Relaxed structures: Cmcm ScSi(111) on Im-3m Mo(110)

1 cell of ScSi(111) on 4 of Mo(110), with [10-1] along [1-1-1]; the film is strained by +3.9% and −2.7% in the plane and +0.2% along its normal. The learned potential PET-MAD placed the film on the substrate, for up to three pairs of terminations. DFT then relaxed up to 6 Å on each side of the interface, with the rest of the substrate held and the rest of the film rigid, and the same atoms of each slab alone.

The interface (24 Mo, 10 Sc and 10 Si atoms), relaxed in r2SCAN+rVV10:
44
Lattice="5.4539 0 0 -1.818 5.142 0 0 0 38.4" pbc="T T F"
Mo 0.908 1.288 7.059
Mo 3.635 1.288 7.059
Mo -0.001 3.859 7.059
Mo 2.726 3.859 7.059
Mo 0 0 9.179
Mo 2.727 0 9.179
Mo -0.909 2.571 9.179
Mo 1.818 2.571 9.179
Mo 0.909 1.286 11.405
Mo 3.636 1.286 11.405
Mo 0 3.856 11.405
Mo 2.727 3.856 11.405
Mo 1.817 2.567 13.65
Mo 4.545 2.566 13.644
Mo 0.907 5.138 13.642
Mo 3.634 5.139 13.647
Mo 0.91 1.282 15.85
Mo 2.724 3.849 15.845
Mo 3.631 1.276 15.885
Mo -0.003 3.849 15.886
Mo 1.817 2.565 18.042
Mo 3.628 5.133 18.012
Mo -0.901 2.583 18.131
Mo 0.903 5.114 18.148
Si 0.862 1.254 20
Si 2.804 3.858 20.027
Sc 3.605 1.319 20.436
Sc 0.081 3.826 20.76
Si 3.205 0.473 22.823
Sc 0.483 1.061 22.85
Sc 2.906 3.229 23.28
Si 0.143 3.724 23.557
Si -1.18 4.915 25.293
Sc 3.363 0.344 25.448
Sc 0.392 2.443 26.046
Si 3.115 3.013 26.2
Si 1.853 4.217 27.876
Sc -0.897 4.782 28.053
Sc 3.443 1.733 28.634
Si 0.68 2.334 28.759
Si -0.582 3.443 30.59
Sc 2.138 4.095 30.598
Sc 0.956 1.067 31.12
Si 3.6 1.614 31.429

The strained slab of Cmcm ScSi(111) alone (10 Sc and 10 Si atoms), relaxed in r2SCAN+rVV10:
20
Lattice="5.4539 0 0 -1.818 5.142 0 0 0 25.6" pbc="T T F"
Si 0.254 1.087 7.108
Sc 2.91 1.633 7.407
Sc -0.098 3.759 7.935
Si 2.611 4.4 7.916
Si 3.162 0.385 9.775
Sc 0.396 0.967 9.897
Sc 2.922 3.085 10.476
Si 0.17 3.628 10.655
Si -1.109 4.826 12.345
Sc 3.435 0.256 12.499
Sc 0.464 2.355 13.097
Si 3.187 2.925 13.251
Si 1.924 4.129 14.927
Sc -0.825 4.693 15.104
Sc 3.514 1.645 15.685
Si 0.751 2.246 15.811
Si -0.51 3.355 17.641
Sc 2.209 4.007 17.65
Sc 1.027 0.979 18.171
Si 3.671 1.525 18.48
